Relaxed structures: P-3m1 Mg3Nb6O11(0001) on R-3 CrCl3(0001)

2 cells of Mg3Nb6O11(0001) on 2 of CrCl3(0001), with [2-1-10] along [2-1-10]; the film is strained by −1.3% and −1.3% in the plane and +1.1% along its normal. The learned potential PET-MAD placed the film on the substrate, for up to three pairs of terminations. DFT then relaxed up to 6 Å on each side of the interface, with the rest of the substrate held and the rest of the film rigid, and the same atoms of each slab alone.

The interface (48 Cl, 16 Cr, 18 Mg, 36 Nb and 66 O atoms), relaxed in r2SCAN+rVV10:
184
Lattice="5.9515 0 0 0 10.3083 0 0 0 57.6" pbc="T T F"
Cl 1.925 0.096 6.713
Cl 4.906 1.619 6.713
Cl 2.096 3.439 6.713
Cl 4.901 5.25 6.713
Cl 1.93 6.773 6.713
Cl 5.072 8.593 6.713
Cr 0 0 8.047
Cr 2.976 1.718 8.042
Cr 2.976 5.154 8.047
Cr 0 6.872 8.042
Cl 4.021 0.099 9.376
Cl 1.051 1.622 9.376
Cl 3.855 3.433 9.376
Cl 1.045 5.253 9.376
Cl 4.027 6.777 9.376
Cl 0.88 8.587 9.376
Cl 5.072 1.721 12.447
Cl 1.925 3.532 12.447
Cl 4.906 5.055 12.447
Cl 2.096 6.875 12.447
Cl 4.901 8.686 12.447
Cl 1.93 10.21 12.447
Cr 0 0 13.776
Cr 0 3.436 13.781
Cr 2.976 5.154 13.776
Cr 2.976 8.59 13.781
Cl 0.88 1.715 15.11
Cl 4.021 3.535 15.11
Cl 1.051 5.059 15.11
Cl 3.855 6.869 15.11
Cl 1.045 8.689 15.11
Cl 4.027 10.213 15.11
Cl 2.096 0.003 18.182
Cl 4.901 1.814 18.182
Cl 1.93 3.337 18.182
Cl 5.072 5.157 18.182
Cl 1.925 6.968 18.182
Cl 4.906 8.492 18.182
Cr 2.976 1.718 19.515
Cr 0 3.436 19.511
Cr 0 6.872 19.515
Cr 2.976 8.59 19.511
Cl 1.045 1.817 20.845
Cl 4.027 3.34 20.845
Cl 0.88 5.151 20.845
Cl 4.021 6.971 20.845
Cl 1.051 8.495 20.845
Cl 3.855 10.305 20.845
Cl 5.006 1.634 23.933
Cl 5.054 5.193 23.906
Cl 4.965 8.508 23.904
Cl 1.873 0.018 23.981
Cl 2.127 3.447 23.952
Cl 1.893 6.847 23.957
Cr 3.019 1.704 25.193
Cr 3.052 5.167 25.221
Cr 5.917 6.88 25.2
Cr 5.881 10.253 25.263
Cl 3.939 0.107 26.703
Cl 4.019 6.814 26.653
Cl 0.822 8.534 26.692
Cl 1.027 1.653 26.804
Cl 3.846 3.439 26.85
Cl 0.967 5.279 26.77
Mg 5.928 3.397 28.25
Mg 5.924 6.817 28.743
Mg 2.953 1.695 28.777
O 1.388 2.63 29.57
O 4.554 2.571 29.569
O 5.897 4.992 29.552
O 2.941 0.007 29.731
O 1.444 7.661 29.701
O 4.468 7.684 29.7
O 2.95 5.123 29.799
O 5.932 10.277 29.761
Nb 2.959 6.949 30.786
Nb 1.544 9.339 30.774
Nb 4.356 9.355 30.77
Nb 5.941 1.785 30.872
Nb 1.364 4.22 30.869
Nb 4.529 4.2 30.868
O 1.467 0.817 32.046
O 4.449 0.817 32.045
O 2.95 3.39 32.036
O 4.435 5.968 32.047
O 5.928 8.56 32.044
O 1.466 5.974 32.051
Nb 1.365 2.593 33.177
Nb 4.543 2.587 33.176
Nb 5.925 4.998 33.173
Nb 1.568 7.755 33.171
Nb 4.339 7.758 33.169
Nb 2.953 10.14 33.17
O 2.947 1.679 34.387
O 5.923 6.833 34.387
O 5.931 1.781 34.486
O 1.376 4.203 34.485
O 4.532 4.201 34.485
O 2.955 6.935 34.486
O 1.557 9.355 34.485
O 4.351 9.357 34.485
Mg 2.957 5.112 35.232
Mg 5.932 10.266 35.232
Mg 5.931 3.394 35.787
Mg 2.955 8.549 35.787
Mg 2.95 1.679 36.339
Mg 5.926 6.833 36.339
O 1.376 2.59 37.091
O 4.532 2.588 37.084
O 5.932 5.01 37.083
O 1.556 7.743 37.084
O 4.352 7.744 37.091
O 2.956 10.164 37.083
O 2.959 5.112 37.184
O 5.935 10.266 37.184
Nb 5.922 1.799 38.396
Nb 1.36 4.202 38.394
Nb 4.562 4.186 38.4
Nb 2.946 6.953 38.396
Nb 1.586 9.34 38.4
Nb 4.335 9.357 38.394
O 1.473 0.822 39.549
O 4.448 5.976 39.549
O 4.439 0.82 39.55
O 2.954 3.394 39.551
O 1.463 5.974 39.55
O 5.929 8.548 39.551
Nb 1.347 2.607 40.699
Nb 4.55 2.589 40.71
Nb 5.935 4.992 40.708
Nb 1.574 7.743 40.71
Nb 4.323 7.761 40.699
Nb 2.959 10.147 40.708
O 2.947 1.679 41.918
O 5.923 6.833 41.918
O 5.931 1.781 42.017
O 1.376 4.203 42.015
O 4.532 4.201 42.015
O 2.955 6.935 42.017
O 1.557 9.355 42.015
O 4.351 9.357 42.015
Mg 2.957 5.112 42.763
Mg 5.932 10.266 42.763
Mg 5.931 3.394 43.317
Mg 2.955 8.549 43.317
Mg 2.95 1.679 43.869
Mg 5.926 6.833 43.869
O 1.376 2.59 44.622
O 4.532 2.588 44.614
O 5.932 5.01 44.614
O 1.556 7.743 44.614
O 4.352 7.744 44.622
O 2.956 10.164 44.614
O 2.959 5.112 44.714
O 5.935 10.266 44.714
Nb 5.93 1.808 45.933
Nb 1.361 4.191 45.932
Nb 4.552 4.187 45.933
Nb 2.954 6.954 45.924
Nb 1.576 9.348 45.917
Nb 4.335 9.352 45.917
O 1.462 0.817 47.07
O 4.441 0.818 47.068
O 2.952 3.388 47.078
O 1.475 5.972 47.089
O 4.429 5.972 47.092
O 5.928 8.57 47.087
Nb 1.57 7.758 48.223
Nb 4.341 7.759 48.222
Nb 2.955 10.165 48.212
Nb 1.365 2.591 48.292
Nb 4.546 2.592 48.295
Nb 5.932 4.991 48.284
O 2.954 1.65 49.325
O 5.93 6.862 49.303
O 5.931 1.69 49.442
O 1.418 4.229 49.467
O 4.492 4.231 49.471
O 2.954 7.011 49.618
O 1.578 9.354 49.563
O 4.332 9.354 49.562
Mg 2.954 5.152 49.964
Mg 5.931 10.242 50.11
Mg 2.953 8.617 50.87

The strained slab of P-3m1 Mg3Nb6O11(0001) alone (18 Mg, 36 Nb and 66 O atoms), relaxed in r2SCAN+rVV10:
120
Lattice="5.9515 0 0 0 10.3083 0 0 0 35.84" pbc="T T F"
Mg 5.926 3.35 6.671
Mg 2.95 1.686 7.42
Mg 5.926 6.806 7.464
O 1.346 2.593 7.887
O 4.555 2.593 7.887
O 5.926 4.947 7.855
O 1.509 7.703 8.012
O 4.392 7.703 8.011
O 2.951 10.233 8.031
O 2.951 5.083 8.157
O 5.928 10.281 8.154
Nb 2.95 6.95 9.183
Nb 1.57 9.338 9.191
Nb 4.333 9.338 9.189
Nb 5.926 1.756 9.26
Nb 1.373 4.201 9.251
Nb 4.527 4.2 9.252
O 1.461 0.825 10.409
O 4.439 0.825 10.409
O 2.95 3.379 10.387
O 1.458 5.959 10.402
O 4.441 5.959 10.402
O 5.926 8.548 10.414
Nb 1.354 2.594 11.548
Nb 4.544 2.592 11.549
Nb 5.925 4.997 11.544
Nb 1.57 7.755 11.539
Nb 4.328 7.757 11.537
Nb 2.95 10.139 11.542
O 2.943 1.679 12.756
O 5.919 6.833 12.756
O 5.928 1.781 12.854
O 1.372 4.203 12.853
O 4.529 4.2 12.853
O 2.952 6.935 12.854
O 1.553 9.355 12.853
O 4.348 9.357 12.853
Mg 2.953 5.112 13.6
Mg 5.929 10.266 13.6
Mg 5.927 3.394 14.155
Mg 2.951 8.548 14.155
Mg 2.946 1.678 14.707
Mg 5.922 6.833 14.707
O 1.372 2.59 15.46
O 4.528 2.588 15.452
O 5.928 5.009 15.452
O 1.552 7.742 15.452
O 4.348 7.744 15.46
O 2.952 10.163 15.452
O 2.956 5.112 15.552
O 5.931 10.266 15.552
Nb 5.918 1.799 16.764
Nb 1.356 4.202 16.762
Nb 4.558 4.186 16.769
Nb 2.943 6.953 16.764
Nb 1.582 9.34 16.769
Nb 4.332 9.356 16.762
O 1.469 0.822 17.918
O 4.435 0.82 17.919
O 2.95 3.393 17.92
O 1.459 5.974 17.919
O 4.445 5.976 17.918
O 5.926 8.547 17.92
Nb 1.343 2.607 19.068
Nb 4.546 2.589 19.079
Nb 5.931 4.992 19.077
Nb 1.571 7.743 19.079
Nb 4.319 7.761 19.068
Nb 2.955 10.146 19.077
O 2.943 1.679 20.287
O 5.919 6.833 20.287
O 5.928 1.781 20.385
O 1.372 4.203 20.384
O 4.529 4.2 20.384
O 2.952 6.935 20.385
O 1.553 9.355 20.384
O 4.348 9.357 20.384
Mg 2.953 5.112 21.131
Mg 5.929 10.266 21.131
Mg 5.927 3.394 21.686
Mg 2.951 8.548 21.686
Mg 2.946 1.678 22.238
Mg 5.922 6.833 22.238
O 1.372 2.59 22.991
O 4.528 2.588 22.983
O 5.928 5.009 22.983
O 1.552 7.742 22.983
O 4.348 7.744 22.991
O 2.952 10.163 22.983
O 2.956 5.112 23.083
O 5.931 10.266 23.083
Nb 5.926 1.808 24.301
Nb 1.357 4.19 24.3
Nb 4.548 4.187 24.302
Nb 2.95 6.954 24.292
Nb 1.572 9.348 24.286
Nb 4.332 9.352 24.286
O 1.458 0.817 25.439
O 4.437 0.818 25.437
O 2.949 3.388 25.447
O 1.471 5.972 25.457
O 4.425 5.972 25.461
O 5.924 8.57 25.455
Nb 1.566 7.757 26.591
Nb 4.337 7.758 26.591
Nb 2.951 10.164 26.58
Nb 1.362 2.591 26.66
Nb 4.543 2.592 26.663
Nb 5.928 4.991 26.653
O 2.951 1.65 27.694
O 5.926 6.862 27.671
O 5.927 1.689 27.811
O 1.414 4.229 27.836
O 4.488 4.231 27.84
O 1.574 9.354 27.932
O 4.328 9.354 27.93
O 2.95 7.01 27.987
Mg 2.95 5.152 28.332
Mg 5.927 10.242 28.478
Mg 2.949 8.617 29.238
